Relaxed structures from a DFT study of one added water molecule (whole or as two hydroxyls) in amorphous In-Zn oxide (In:Zn = 5:1)

They can include metastable forms and reference structures, such as a clean host or a free molecule. Learned potentials proposed many of the starting structures, and made any amorphous part.

A periodic cell (H2In60O103Zn12), relaxed in r2SCAN:
177
Lattice="13.2524 0 0 0 13.2524 0 0 0 13.2524" pbc="T T T"
In 6.756 9.85 0.056
O 4.635 9.914 0.126
In 3.109 8.623 0.253
O 4.011 2.394 0.356
In 7.383 6.545 0.352
Zn 4.293 11.767 0.398
O 6.291 4.765 0.544
In 10.21 11.481 0.618
O 6.727 1.688 0.679
O 11.354 2.868 0.672
O 6.286 12.019 0.702
O 1.665 4.167 0.803
O 8.938 13.194 0.77
Zn 9.723 4.334 1.103
H 7.456 1.926 1.285
O 6.813 8.253 1.381
O 1.453 9.404 1.356
O 3.296 13.017 1.437
O 11.795 10.233 1.53
O 8.652 10.454 1.584
In 10.202 1.37 1.669
In 1.815 2.23 1.681
In 13.093 11.986 1.724
In 12.668 4.535 1.762
In 2.308 5.917 1.772
In 4.897 1.147 1.871
In 12.881 8.332 1.891
O 10.868 7.658 1.96
O 8.343 5.794 2.12
O 11.18 12.784 2.093
O 8.769 2.946 2.162
O 3.431 7.684 2.316
O 0.72 0.566 2.467
In 6.974 4.204 2.45
O 0.362 6.363 2.456
In 7.406 11.967 2.503
Zn 10.145 9.524 2.639
O 10.836 4.742 2.812
O 0.434 3.27 3.061
Zn 7.362 8.65 3.089
O 3.253 1.884 3.172
O 5.993 2.503 3.207
In 2.21 9.437 3.392
O 0.939 11.323 3.365
In 2.519 12.843 3.377
O 5.67 13.029 3.426
In 9.882 6.553 3.462
O 8.444 0.074 3.635
O 2.984 5.088 3.613
O 10.962 1.68 3.705
O 3.559 10.993 3.688
O 5.691 5.043 3.907
O 9.106 8.443 4.032
O 0.104 8.858 3.989
O 6.883 10.437 3.992
In 4.369 6.949 4.104
In 13.047 1.44 4.164
In 4.293 3.411 4.175
In 9.799 3.389 4.159
O 10.754 10.637 4.227
In 10.338 12.809 4.258
Zn 1.198 4.456 4.401
O 6.376 7.609 4.46
In 6.833 1.112 4.716
In 5.213 11.371 4.849
O 8.842 5.364 4.942
In 12.801 10.837 4.858
O 1.767 0.561 5.144
O 2.825 8.237 5.059
O 11.242 7.095 5.201
O 12.282 12.946 5.219
O 8.319 2.454 5.348
In 6.851 5.735 5.544
In 0.085 7.441 5.483
O 0.332 2.901 5.621
Zn 7.029 9.092 5.56
In 10.357 9.091 5.745
O 5.085 1.736 5.916
O 1.091 5.714 5.852
O 10.758 3.872 6.021
O 3.331 3.783 6.074
O 4.795 6.299 6.18
O 1.226 10.505 6.185
O 6.467 12.634 6.167
O 9.679 12.873 6.286
In 2.06 2.206 6.538
O 5.315 9.514 6.507
O 3.8 11.746 6.461
In 10.087 5.792 6.654
In 3.15 9.582 6.738
O 8.535 9.701 6.677
In 1.829 12.435 6.696
In 2.877 5.957 6.847
O 11.702 10.5 6.773
In 8.156 11.771 6.973
O 6.684 4.243 7.148
In 9.168 2.697 7.208
O 7.551 6.943 7.187
In 12.322 3.293 7.254
In 11.476 12.826 7.322
In 4.936 3.263 7.402
In 4.877 0.096 7.459
O 0.136 8.115 7.485
O 10.479 7.608 7.672
In 5.502 7.745 7.694
O 11.125 1.698 7.847
O 2.759 0.742 7.858
O 3.315 7.757 7.947
O 0.204 12.61 8.033
In 0.085 10.171 8.103
O 0.831 2.708 8.322
O 9.344 4.578 8.27
O 12.557 5.071 8.312
In 8.664 8.344 8.432
O 3.052 4.724 8.569
O 2.155 10.123 8.714
O 8.546 1.578 8.77
O 5.335 1.795 8.812
In 7.375 5.317 8.839
In 12.254 7.051 8.864
O 7.676 11.772 8.918
O 6.739 8.833 9.131
In 1.101 4.588 9.331
O 5.61 6.33 9.29
O 10.861 12.467 9.35
In 1.068 0.935 9.431
O 4.661 12.301 9.361
Zn 7.116 2.113 9.847
In 2.486 8.277 9.847
In 6.111 10.751 9.797
In 10.34 1.318 9.918
Zn 4.221 5.271 10.046
O 8.677 6.613 9.988
O 0.997 6.74 9.973
O 9.499 9.492 9.992
O 12.702 10.08 10.109
O 4.445 9.552 10.233
In 9.178 11.583 10.398
In 4.34 0.815 10.547
In 2.985 11.123 10.484
O 2.555 1.805 10.642
O 7.441 3.949 10.564
O 1.304 12.44 10.559
O 12.461 1.054 10.727
Zn 5.514 7.878 10.658
In 9.467 4.781 10.759
O 11.561 6.999 10.814
O 10.756 3.202 10.883
In 12.468 12.115 10.87
O 3.717 6.948 11.027
O 8.997 0.269 11.218
Zn 8.485 8.142 11.18
In 11.236 9.129 11.247
O 0.711 4.191 11.33
O 6.154 1.359 11.418
O 4.242 3.999 11.388
O 7.305 11.079 11.605
O 2.12 9.46 11.667
H 3.211 6.711 11.86
O 10.809 11.212 11.909
In 0.34 6.434 11.981
O 3.605 12.558 11.954
In 12.464 2.744 12.095
O 6.795 7.933 12.065
In 2.496 3.235 12.235
Zn 1.768 13.248 12.43
In 5.762 3.206 12.542
In 7.412 0.005 12.561
O 9.695 8.558 12.618
Zn 0.588 9.946 12.75
O 9.237 5.48 12.807
O 12.723 8.286 12.864
O 0.304 11.871 12.948
O 1.019 1.735 12.994
O 2.202 6.77 13.061
O 12.197 5.425 13.184
In 10.773 6.939 13.215

A periodic cell (H2In60O103Zn12), relaxed in HSE06:
177
Lattice="13.2524 0 0 0 13.2524 0 0 0 13.2524" pbc="T T T"
In 6.734 9.837 0.025
O 4.627 9.906 0.159
In 3.097 8.628 0.262
O 3.967 2.399 0.41
In 7.38 6.531 0.353
Zn 4.314 11.779 0.402
O 6.317 4.733 0.547
In 10.226 11.513 0.618
O 8.999 0.001 0.707
O 6.691 1.658 0.722
O 11.358 2.884 0.658
O 6.33 11.989 0.695
O 1.664 4.182 0.811
Zn 9.715 4.346 1.11
H 7.428 1.904 1.309
O 6.89 8.271 1.351
O 1.46 9.401 1.377
O 11.807 10.255 1.529
O 3.342 13.016 1.487
O 8.697 10.502 1.606
In 10.225 1.393 1.665
In 1.806 2.257 1.693
In 12.663 4.559 1.748
In 13.09 12.005 1.726
In 2.296 5.935 1.766
In 4.879 1.163 1.933
In 12.881 8.348 1.901
O 10.876 7.665 1.957
O 8.336 5.791 2.119
O 11.191 12.805 2.09
O 8.772 2.949 2.174
O 3.442 7.667 2.304
O 0.358 6.376 2.435
O 0.729 0.583 2.48
In 6.982 4.199 2.462
In 7.399 11.937 2.52
Zn 10.155 9.542 2.639
O 10.834 4.755 2.806
O 0.407 3.289 3.055
Zn 7.359 8.646 3.09
O 3.237 1.929 3.191
O 5.983 2.52 3.251
In 2.204 9.467 3.399
O 0.92 11.335 3.364
In 2.494 12.852 3.385
O 5.698 13.029 3.433
In 9.881 6.561 3.451
O 8.455 0.038 3.631
O 2.968 5.107 3.612
O 10.97 1.688 3.698
O 3.535 11.027 3.717
O 5.692 5.068 3.887
O 9.117 8.444 4.022
O 0.118 8.859 4.007
O 6.843 10.421 3.982
In 4.274 3.478 4.138
In 4.356 6.982 4.107
In 13.05 1.454 4.168
In 9.812 3.392 4.155
O 10.775 10.64 4.235
In 10.349 12.808 4.254
Zn 1.179 4.476 4.394
O 6.364 7.617 4.452
In 6.863 1.088 4.718
In 5.203 11.386 4.845
O 8.842 5.373 4.93
In 12.808 10.845 4.872
O 2.865 8.3 5.032
O 1.777 0.559 5.159
O 11.247 7.109 5.197
O 12.282 12.959 5.212
O 8.354 2.425 5.346
In 6.847 5.764 5.522
In 0.075 7.452 5.504
O 0.365 2.903 5.624
Zn 7.003 9.101 5.57
In 10.359 9.097 5.734
O 1.132 5.754 5.837
O 5.146 1.618 5.946
O 10.789 3.881 5.995
O 3.412 3.728 6.101
O 4.776 6.311 6.155
O 1.232 10.515 6.202
O 6.485 12.57 6.169
O 9.699 12.828 6.282
O 5.312 9.493 6.544
O 3.804 11.726 6.479
In 2.078 2.204 6.554
In 10.095 5.789 6.623
In 3.156 9.576 6.746
O 8.544 9.688 6.668
In 1.842 12.436 6.702
O 11.718 10.489 6.766
In 2.898 5.92 6.874
In 8.176 11.748 6.977
O 6.692 4.27 7.104
In 9.19 2.708 7.198
In 12.334 3.289 7.241
O 7.52 6.957 7.178
In 5.053 3.157 7.338
In 11.483 12.835 7.321
In 4.9 0.038 7.476
O 0.107 8.115 7.495
O 10.461 7.589 7.66
In 5.489 7.724 7.702
O 11.129 1.708 7.831
O 2.766 0.735 7.859
O 3.306 7.751 7.942
O 0.205 12.624 8.018
In 0.087 10.167 8.104
O 9.337 4.588 8.206
O 0.828 2.701 8.326
O 12.55 5.07 8.296
In 8.659 8.336 8.421
O 2.971 4.754 8.6
O 2.148 10.1 8.729
O 8.553 1.603 8.754
O 5.35 1.76 8.821
In 7.387 5.319 8.807
In 12.231 7.043 8.858
O 7.67 11.727 8.906
O 6.737 8.8 9.143
In 1.055 4.594 9.349
O 5.602 6.289 9.271
O 10.846 12.486 9.344
In 1.076 0.93 9.424
O 4.671 12.281 9.377
In 2.486 8.261 9.845
In 6.112 10.718 9.797
In 10.323 1.316 9.906
Zn 7.13 2.097 9.876
Zn 4.201 5.241 10.043
O 8.693 6.589 9.973
O 0.98 6.747 9.993
O 9.489 9.492 9.975
O 12.672 10.113 10.095
O 4.444 9.545 10.243
In 9.163 11.58 10.389
In 4.348 0.789 10.549
O 7.464 3.955 10.5
In 2.975 11.104 10.495
O 1.292 12.431 10.545
Zn 5.513 7.842 10.649
O 12.454 1.054 10.724
O 2.556 1.75 10.682
In 9.431 4.761 10.782
O 11.577 7.053 10.803
O 10.73 3.192 10.883
In 12.455 12.126 10.859
O 3.71 6.936 11.017
O 8.927 0.267 11.162
Zn 8.484 8.121 11.165
In 11.222 9.152 11.23
O 0.687 4.165 11.332
O 4.213 3.992 11.421
O 6.13 1.373 11.456
O 7.293 11.052 11.594
O 2.116 9.454 11.671
H 3.211 6.718 11.851
O 10.796 11.235 11.904
In 0.333 6.483 11.988
O 3.595 12.538 11.955
In 12.448 2.734 12.083
O 6.794 7.894 12.061
In 2.463 3.228 12.239
Zn 1.754 0.016 12.393
In 7.418 0.01 12.577
In 5.68 3.174 12.61
O 9.704 8.559 12.589
O 9.241 5.498 12.81
Zn 0.588 9.961 12.76
O 12.719 8.309 12.875
O 1.007 1.747 13.01
O 0.302 11.886 12.958
O 2.2 6.786 13.057
O 12.201 5.467 13.183
In 10.776 6.966 13.213

A periodic cell (In60O102Zn12), relaxed in r2SCAN:
174
Lattice="13.2524 0 0 0 13.2524 0 0 0 13.2524" pbc="T T T"
In 6.829 9.681 0.038
O 4.36 2.279 0.097
O 4.729 9.886 0.215
In 7.46 6.484 0.35
Zn 4.272 11.715 0.363
O 6.404 4.692 0.508
In 10.097 11.484 0.609
O 11.371 2.856 0.707
O 6.051 12.7 0.781
O 8.83 13.248 0.777
O 1.832 4.102 0.872
Zn 9.754 4.34 1.128
O 1.538 9.297 1.307
O 3.109 12.944 1.343
O 6.806 8.122 1.401
O 8.403 10.514 1.431
O 11.701 10.221 1.505
In 10.142 1.383 1.683
In 12.991 11.985 1.733
In 4.824 1.034 1.75
In 1.665 2.206 1.751
In 12.654 4.573 1.835
In 2.343 5.911 1.828
In 12.96 8.284 1.875
O 10.943 7.609 1.976
O 8.382 5.737 2.13
O 11.068 12.768 2.077
O 8.812 2.963 2.202
In 7.001 4.111 2.433
O 3.518 7.63 2.351
O 0.602 0.554 2.516
In 7.267 12.026 2.475
O 0.398 6.319 2.593
Zn 10.235 9.491 2.648
O 10.848 4.748 2.877
O 5.984 2.373 3.013
O 3.245 1.828 3.075
O 0.395 3.283 3.117
Zn 7.332 8.644 3.083
In 2.297 9.362 3.302
O 0.91 11.284 3.294
In 2.462 12.802 3.352
In 9.876 6.558 3.479
O 5.567 12.999 3.507
O 8.389 0.015 3.668
O 10.924 1.656 3.739
O 3.031 5.025 3.653
O 3.513 10.984 3.753
O 5.755 4.896 3.955
O 9.118 8.484 3.959
O 0.127 8.856 3.965
O 6.83 10.425 3.96
In 4.393 6.887 4.128
In 12.998 1.44 4.231
In 4.317 3.296 4.187
In 9.802 3.398 4.191
O 10.769 10.642 4.23
In 10.305 12.797 4.277
Zn 1.228 4.475 4.427
O 6.407 7.551 4.474
In 6.807 1.114 4.693
In 12.835 10.826 4.847
In 5.19 11.365 4.902
O 8.859 5.383 4.981
O 1.768 0.566 5.138
O 2.815 8.204 5.069
O 11.227 7.131 5.218
O 12.274 12.923 5.228
O 8.295 2.464 5.351
In 0.095 7.443 5.455
Zn 7.023 9.081 5.538
In 6.86 5.686 5.577
O 0.298 2.9 5.661
In 10.369 9.108 5.748
O 5.097 1.849 5.888
O 1.072 5.713 5.889
O 3.287 3.797 6.097
O 10.745 3.881 6.075
O 4.801 6.276 6.203
O 1.232 10.529 6.19
O 6.459 12.681 6.214
O 9.69 12.879 6.313
O 5.314 9.511 6.475
O 3.82 11.761 6.53
In 2.035 2.215 6.551
In 10.073 5.807 6.7
In 3.137 9.583 6.719
O 8.532 9.709 6.658
In 1.852 12.453 6.712
O 11.715 10.506 6.777
In 2.86 6.001 6.869
In 8.15 11.786 6.973
In 9.166 2.694 7.213
O 6.68 4.234 7.208
O 7.558 6.943 7.211
In 12.324 3.316 7.31
In 11.511 12.823 7.328
In 4.88 0.176 7.49
In 4.862 3.37 7.474
O 0.144 8.123 7.471
O 10.488 7.61 7.71
In 5.509 7.761 7.698
O 2.782 0.777 7.861
O 11.142 1.698 7.856
O 3.332 7.797 7.962
In 0.098 10.178 8.108
O 0.242 12.639 8.055
O 9.324 4.565 8.328
O 0.85 2.722 8.358
O 12.577 5.068 8.389
In 8.668 8.366 8.437
O 3.105 4.818 8.624
O 2.168 10.148 8.711
O 8.588 1.57 8.787
O 5.347 1.88 8.853
In 7.339 5.345 8.875
In 12.299 7.065 8.883
O 7.757 11.773 8.946
O 6.752 8.888 9.129
O 5.589 6.369 9.309
In 1.154 4.582 9.376
O 4.741 12.431 9.398
O 10.932 12.47 9.361
In 1.125 0.969 9.488
Zn 7.144 2.143 9.79
In 6.153 10.839 9.814
In 10.397 1.319 9.927
In 2.537 8.326 9.891
O 8.69 6.608 9.985
O 1.047 6.756 9.988
O 9.54 9.479 10.018
O 12.71 10.1 10.111
Zn 4.055 5.621 10.223
O 4.498 9.72 10.241
In 3.008 11.212 10.432
In 9.277 11.566 10.383
O 2.637 1.884 10.637
O 7.403 3.971 10.622
Zn 5.558 7.98 10.643
O 1.337 12.492 10.621
In 4.418 0.885 10.679
In 9.537 4.808 10.718
O 12.488 1.073 10.763
O 11.57 6.984 10.832
O 10.773 3.204 10.903
In 12.52 12.125 10.917
O 9.086 0.231 11.226
O 3.813 7.299 11.236
Zn 8.576 8.109 11.187
In 11.298 9.139 11.3
O 0.742 4.182 11.374
O 4.175 4.185 11.388
O 6.316 1.441 11.472
O 2.143 9.57 11.651
O 7.283 11.125 11.715
O 10.828 11.217 11.94
In 0.385 6.408 11.993
O 6.878 7.896 12.048
O 3.66 12.572 11.951
In 12.49 2.759 12.129
In 2.575 3.227 12.299
In 5.859 3.434 12.251
In 7.442 13.198 12.473
Zn 1.838 13.185 12.6
O 9.72 8.565 12.66
O 9.295 5.472 12.793
Zn 0.678 9.944 12.834
O 12.727 8.303 12.861
O 1.074 1.724 13.016
O 0.299 11.866 12.986
O 12.24 5.412 13.233
O 2.032 6.762 13.212
In 10.822 6.936 13.218
In 3.255 8.438 13.17

A periodic cell (H2In60O103Zn12), relaxed in r2SCAN:
177
Lattice="13.2524 0 0 0 13.2524 0 0 0 13.2524" pbc="T T T"
O 4.314 2.302 0.078
O 12.221 5.472 0.066
In 10.809 7.013 0.062
In 6.751 9.647 0.054
O 1.639 6.944 0.243
O 4.669 9.86 0.247
In 7.583 6.482 0.305
Zn 4.248 11.701 0.377
O 6.473 4.677 0.506
O 4.254 5.978 0.466
In 10.029 11.452 0.617
O 8.86 0.018 0.712
O 11.41 2.837 0.695
H 5.113 5.525 0.706
O 6.018 12.714 0.764
O 1.737 4.078 0.859
Zn 9.851 4.335 1.061
O 1.515 9.412 1.294
O 11.646 10.264 1.349
O 8.244 10.565 1.327
O 3.089 12.964 1.324
O 6.863 8.064 1.41
In 4.836 1.043 1.717
In 10.161 1.361 1.682
In 1.686 2.151 1.733
In 12.963 11.944 1.734
In 12.741 4.479 1.815
In 2.518 5.804 1.822
In 0.053 7.945 1.781
O 11.23 7.568 2.038
O 8.526 5.736 2.081
O 11.045 12.748 2.11
O 8.888 2.976 2.173
In 7.109 4.11 2.446
O 0.593 0.526 2.495
O 3.397 7.71 2.483
In 7.228 12.011 2.466
Zn 10.583 9.406 2.694
O 0.565 6.091 2.796
O 6.035 2.363 2.932
O 10.945 4.713 2.887
O 3.286 1.836 3.045
O 0.469 3.217 3.146
Zn 7.457 8.648 3.062
In 2.271 9.408 3.339
O 0.907 11.3 3.313
In 2.464 12.815 3.339
In 10.014 6.53 3.483
O 5.57 12.985 3.49
O 8.414 13.25 3.613
O 10.96 1.644 3.739
O 3.148 5.01 3.694
O 3.522 11.005 3.731
O 9.258 8.472 3.868
O 0.168 8.815 3.89
O 5.876 4.848 3.98
O 6.847 10.407 3.968
In 13.037 1.434 4.244
In 4.388 3.283 4.17
In 9.863 3.388 4.18
In 4.383 6.959 4.19
O 10.844 10.624 4.236
Zn 1.221 4.597 4.331
In 10.334 12.787 4.258
O 6.434 7.558 4.445
In 6.858 1.095 4.626
In 12.861 10.817 4.869
In 5.19 11.354 4.893
O 8.923 5.436 4.987
O 1.802 0.618 5.116
O 11.327 7.128 5.247
O 2.741 8.203 5.158
O 12.301 12.922 5.245
O 8.307 2.483 5.296
In 0.247 7.461 5.438
Zn 6.991 9.076 5.534
In 6.921 5.725 5.581
O 0.286 2.898 5.693
O 5.169 1.83 5.766
In 10.405 9.091 5.758
O 1.125 5.678 5.928
O 10.71 3.875 6.096
O 3.419 3.784 6.194
O 4.847 6.275 6.217
O 1.24 10.548 6.196
O 6.447 12.656 6.192
O 9.687 12.819 6.272
O 5.293 9.492 6.48
O 3.794 11.745 6.514
In 2.044 2.288 6.578
O 8.533 9.677 6.622
In 10.159 5.833 6.697
In 1.83 12.492 6.67
In 3.122 9.575 6.776
O 11.714 10.508 6.788
In 2.918 5.94 6.912
In 8.139 11.752 6.943
In 9.046 2.838 7.206
O 6.874 4.206 7.234
O 7.527 6.942 7.247
In 12.293 3.288 7.31
In 11.492 12.844 7.319
In 5.096 3.237 7.354
In 4.866 0.084 7.492
O 0.197 8.168 7.453
O 10.497 7.66 7.705
In 5.512 7.756 7.744
O 2.773 0.785 7.835
O 11.111 1.689 7.848
O 3.341 7.774 8.002
O 0.236 12.632 8.048
In 0.09 10.227 8.115
O 0.815 2.729 8.385
O 9.398 4.665 8.392
O 12.466 5.09 8.377
In 8.649 8.363 8.423
O 8.563 1.631 8.741
O 2.969 4.868 8.715
O 2.147 10.136 8.731
O 5.363 1.763 8.785
In 12.323 7.133 8.827
O 7.702 11.765 8.91
In 7.351 5.326 9.008
O 6.745 8.877 9.155
O 10.905 12.489 9.345
In 1.038 4.605 9.375
O 5.557 6.362 9.361
O 4.682 12.352 9.399
In 1.13 0.963 9.476
Zn 7.136 2.071 9.826
In 6.126 10.797 9.826
In 10.367 1.378 9.886
In 2.476 8.313 9.899
O 8.661 6.674 10
O 0.945 6.791 10.004
O 9.498 9.503 10.009
O 12.656 10.079 10.103
Zn 3.998 5.593 10.193
O 4.465 9.664 10.268
In 9.233 11.613 10.343
In 2.969 11.169 10.463
O 2.683 1.926 10.582
O 7.036 3.897 10.557
In 10.047 5.165 10.56
O 1.31 12.491 10.612
In 4.396 0.81 10.657
O 12.462 1.069 10.737
O 11.471 6.82 10.745
Zn 5.437 7.937 10.709
O 10.819 3.28 10.853
In 12.475 12.133 10.91
O 8.999 0.295 11.141
Zn 8.465 8.202 11.169
O 3.649 7.262 11.301
In 11.209 9.177 11.3
O 0.688 4.193 11.385
O 6.249 1.38 11.479
O 4.05 4.449 11.68
O 2.08 9.558 11.667
O 7.237 11.111 11.692
O 10.75 11.251 11.908
In 0.315 6.38 11.981
O 3.623 12.542 11.957
In 12.469 2.714 12.105
O 6.807 7.874 12.053
In 5.796 3.421 12.219
In 2.512 3.179 12.281
In 7.423 13.172 12.465
Zn 1.806 13.13 12.622
O 9.384 5.505 12.722
O 12.628 8.302 12.733
O 9.65 8.563 12.663
H 4.054 5.505 12.837
Zn 0.583 9.941 12.824
O 1.064 1.688 12.987
O 0.246 11.876 12.967
In 3.176 8.412 13.221

A periodic cell (H2In60O103Zn12), relaxed in HSE06:
177
Lattice="13.2524 0 0 0 13.2524 0 0 0 13.2524" pbc="T T T"
O 4.328 2.268 0.025
In 6.753 9.647 0.05
O 12.24 5.508 0.098
In 10.829 7.039 0.066
O 1.656 6.947 0.243
In 7.594 6.482 0.309
O 4.671 9.846 0.257
Zn 4.265 11.7 0.383
O 6.5 4.668 0.485
O 4.278 5.948 0.47
O 8.925 0.088 0.643
In 10.019 11.503 0.601
O 11.436 2.854 0.692
H 5.135 5.496 0.696
O 6.036 12.732 0.765
O 1.773 4.074 0.863
Zn 9.861 4.358 1.074
O 1.497 9.391 1.315
O 11.602 10.31 1.326
O 8.224 10.633 1.287
O 3.11 12.962 1.345
O 6.927 8.083 1.398
In 4.83 1.049 1.695
In 10.19 1.39 1.682
In 1.677 2.166 1.744
In 12.939 11.954 1.737
In 12.742 4.479 1.822
In 2.549 5.802 1.811
In 0.083 7.91 1.814
O 11.259 7.579 2.043
O 8.532 5.737 2.082
O 11.044 12.777 2.119
O 8.919 2.989 2.191
In 7.13 4.1 2.425
O 0.594 0.536 2.5
O 3.386 7.705 2.495
In 7.202 11.994 2.484
Zn 10.595 9.415 2.683
O 0.594 6.067 2.777
O 6.058 2.351 2.861
O 10.955 4.734 2.902
O 3.297 1.868 3.013
Zn 7.436 8.631 3.087
O 0.47 3.229 3.155
In 2.275 9.42 3.348
O 0.877 11.303 3.305
In 2.439 12.817 3.325
In 10.014 6.543 3.484
O 5.584 12.988 3.49
O 8.414 13.22 3.609
O 10.973 1.656 3.744
O 3.192 5.02 3.687
O 3.497 11.035 3.745
O 9.261 8.479 3.853
O 0.197 8.795 3.921
O 5.939 4.798 3.986
O 6.801 10.404 3.979
In 4.417 3.291 4.133
In 9.885 3.398 4.189
In 4.348 7.005 4.221
O 10.861 10.627 4.231
In 13.043 1.437 4.25
Zn 1.257 4.638 4.301
In 10.339 12.792 4.255
O 6.403 7.562 4.453
In 6.88 1.117 4.575
In 12.864 10.818 4.879
In 5.167 11.392 4.889
O 8.925 5.46 4.994
O 1.813 0.613 5.108
O 2.804 8.283 5.145
O 12.296 12.926 5.243
O 8.347 2.465 5.295
O 11.31 7.158 5.259
In 0.203 7.472 5.487
O 5.209 1.885 5.641
In 6.913 5.737 5.573
Zn 6.948 9.088 5.557
O 0.292 2.872 5.713
In 10.387 9.114 5.744
O 1.172 5.728 5.894
O 10.717 3.893 6.105
O 3.434 3.76 6.244
O 4.83 6.277 6.21
O 1.237 10.551 6.213
O 6.417 12.665 6.214
O 9.695 12.763 6.264
O 5.294 9.492 6.547
O 3.785 11.732 6.528
In 2.047 2.285 6.593
O 8.528 9.68 6.619
In 10.139 5.839 6.699
In 1.822 12.493 6.653
In 3.128 9.576 6.8
O 11.725 10.489 6.773
In 2.933 5.899 6.944
In 8.116 11.757 6.935
In 9.051 2.861 7.202
O 6.88 4.218 7.224
O 7.5 6.952 7.244
In 5.164 3.164 7.279
In 12.295 3.278 7.309
In 11.491 12.851 7.314
O 0.165 8.163 7.483
In 4.853 0.009 7.558
O 10.476 7.639 7.718
O 2.77 0.767 7.82
O 11.117 1.689 7.844
In 5.498 7.741 7.761
O 3.329 7.763 8.005
O 0.234 12.635 8.029
In 0.084 10.225 8.118
O 0.812 2.717 8.401
O 9.389 4.672 8.385
O 12.484 5.085 8.356
In 8.636 8.358 8.417
O 5.369 1.721 8.733
O 8.576 1.662 8.729
O 2.134 10.113 8.747
O 2.901 4.906 8.758
In 12.301 7.113 8.842
O 7.686 11.726 8.896
In 7.339 5.314 9.007
O 6.745 8.855 9.179
O 10.901 12.5 9.331
In 1 4.596 9.4
O 5.549 6.348 9.362
In 1.137 0.949 9.471
O 4.679 12.336 9.454
Zn 7.123 2.043 9.81
In 6.128 10.771 9.848
In 10.359 1.38 9.877
In 2.466 8.294 9.9
O 8.645 6.647 10
O 0.918 6.799 10.033
O 9.491 9.501 9.998
O 12.626 10.102 10.092
Zn 3.988 5.588 10.205
O 4.458 9.662 10.273
In 9.233 11.612 10.31
O 7.006 3.876 10.534
In 2.95 11.147 10.477
O 2.687 1.887 10.599
In 10.038 5.164 10.572
O 1.294 12.481 10.601
In 4.392 0.783 10.716
O 12.453 1.065 10.743
O 11.455 6.797 10.738
Zn 5.438 7.925 10.718
O 10.809 3.279 10.855
In 12.462 12.139 10.902
O 8.964 0.281 11.086
Zn 8.467 8.184 11.16
O 3.643 7.27 11.305
In 11.196 9.199 11.297
O 0.676 4.181 11.401
O 6.248 1.36 11.469
O 4.045 4.437 11.687
O 2.065 9.549 11.672
O 7.219 11.112 11.695
O 10.734 11.269 11.891
In 0.317 6.391 11.999
O 3.589 12.513 11.972
In 12.466 2.705 12.096
O 6.814 7.872 12.064
In 5.795 3.417 12.202
In 2.516 3.166 12.283
In 7.438 13.167 12.462
O 9.663 8.555 12.641
Zn 1.782 13.13 12.619
O 9.403 5.53 12.736
O 12.617 8.307 12.712
H 4.067 5.485 12.845
Zn 0.57 9.937 12.846
O 1.067 1.697 13
O 0.234 11.876 12.98
In 3.163 8.427 13.203
